Relaxed crystal structures

Ca2Pt2Sb (C2/c), relaxed in r2SCAN:
{"group": "C2/c", "cell": {"a": 9.897, "b": 5.631, "c": 8.238, "beta": 103.75}, "sites": [["Ca", "8f", 0.151, 0.1449, 0.1528], ["Pt", "8f", 0.1334, 0.3731, 0.4908], ["Sb", "4e", 0, 0.6677, 0.25]]}

CaSb2 (P21/m), relaxed in r2SCAN:
{"group": "P2_1/m", "cell": {"a": 4.763, "b": 4.202, "c": 9.192, "beta": 106.4}, "sites": [["Ca", "2e", 0.441, 0.25, 0.283], ["Sb", "2e", 0.0136, 0.25, 0.6135], ["Sb", "2e", 0.8021, 0.25, 0.0184]]}

Ca2Tl5Sb (P4/mmm), relaxed in r2SCAN:
{"group": "P4/mmm", "cell": {"a": 4.691, "c": 10.33}, "sites": [["Ca", "1a", 0, 0, 0], ["Ca", "1b", 0, 0, 0.5], ["Sb", "1c", 0.5, 0.5, 0], ["Tl", "1d", 0.5, 0.5, 0.5], ["Tl", "4i", 0, 0.5, 0.2528]]}

Ca2Sn5Sb (P4/mmm), relaxed in r2SCAN:
{"group": "P4/mmm", "cell": {"a": 4.698, "c": 9.712}, "sites": [["Ca", "1a", 0, 0, 0], ["Ca", "1b", 0, 0, 0.5], ["Sb", "1c", 0.5, 0.5, 0], ["Sn", "1d", 0.5, 0.5, 0.5], ["Sn", "4i", 0, 0.5, 0.2553]]}

Ca3In10Sb2Te (P4/mmm), relaxed in r2SCAN:
{"group": "P4/mmm", "cell": {"a": 4.552, "c": 21.846}, "sites": [["Ca", "1a", 0, 0, 0], ["Te", "1c", 0.5, 0.5, 0], ["Sb", "2g", 0, 0, 0.1534], ["Ca", "2h", 0.5, 0.5, 0.1415], ["In", "4i", 0, 0.5, 0.2675], ["In", "2g", 0, 0, 0.3851], ["In", "2h", 0.5, 0.5, 0.3888], ["In", "2e", 0, 0.5, 0.5]]}

CaSn2Sb2Te (P4/nmm), relaxed in r2SCAN:
{"group": "P4/nmm", "origin": 2, "cell": {"a": 4.396, "c": 37.527}, "sites": [["Ca", "2c", 0.25, 0.25, 0.043], ["Te", "2c", 0.25, 0.25, 0.1294], ["Sn", "2c", 0.25, 0.25, 0.217], ["Sb", "2c", 0.25, 0.25, 0.2992], ["Sn", "2c", 0.25, 0.25, 0.3781], ["Sb", "2c", 0.25, 0.25, 0.4606], ["Sn", "2c", 0.25, 0.25, 0.5407], ["Sb", "2c", 0.25, 0.25, 0.6198], ["Sn", "2c", 0.25, 0.25, 0.7054], ["Sb", "2c", 0.25, 0.25, 0.784], ["Ca", "2c", 0.25, 0.25, 0.8718], ["Te", "2c", 0.25, 0.25, 0.9573]]}

Ca2Pb5Sb (P4/mmm), relaxed in r2SCAN:
{"group": "P4/mmm", "cell": {"a": 4.809, "c": 10.186}, "sites": [["Ca", "1a", 0, 0, 0], ["Ca", "1b", 0, 0, 0.5], ["Sb", "1c", 0.5, 0.5, 0], ["Pb", "1d", 0.5, 0.5, 0.5], ["Pb", "4i", 0, 0.5, 0.2527]]}

NaCa4Pb13Sb2 (P4/m), relaxed in r2SCAN:
{"group": "P4/m", "cell": {"a": 11.02, "c": 4.865}, "sites": [["Na", "1a", 0, 0, 0], ["Ca", "4j", 0.4133, 0.1805, 0], ["Pb", "1c", 0.5, 0.5, 0], ["Pb", "4j", 0.1145, 0.2843, 0], ["Pb", "4k", 0.2014, 0.0911, 0.5], ["Pb", "4k", 0.3068, 0.3928, 0.5], ["Sb", "2f", 0, 0.5, 0.5]]}

Ca2Bi5Sb (P4/mmm), relaxed in r2SCAN:
{"group": "P4/mmm", "cell": {"a": 4.835, "c": 10.355}, "sites": [["Ca", "1a", 0, 0, 0], ["Ca", "1b", 0, 0, 0.5], ["Sb", "1c", 0.5, 0.5, 0], ["Bi", "1d", 0.5, 0.5, 0.5], ["Bi", "4i", 0, 0.5, 0.2485]]}

Ca2Sn5Sb (P4/mmm), relaxed in PBEsol:
{"group": "P4/mmm", "cell": {"a": 4.667, "c": 9.503}, "sites": [["Ca", "1a", 0, 0, 0], ["Ca", "1b", 0, 0, 0.5], ["Sb", "1c", 0.5, 0.5, 0], ["Sn", "1d", 0.5, 0.5, 0.5], ["Sn", "4i", 0, 0.5, 0.2543]]}
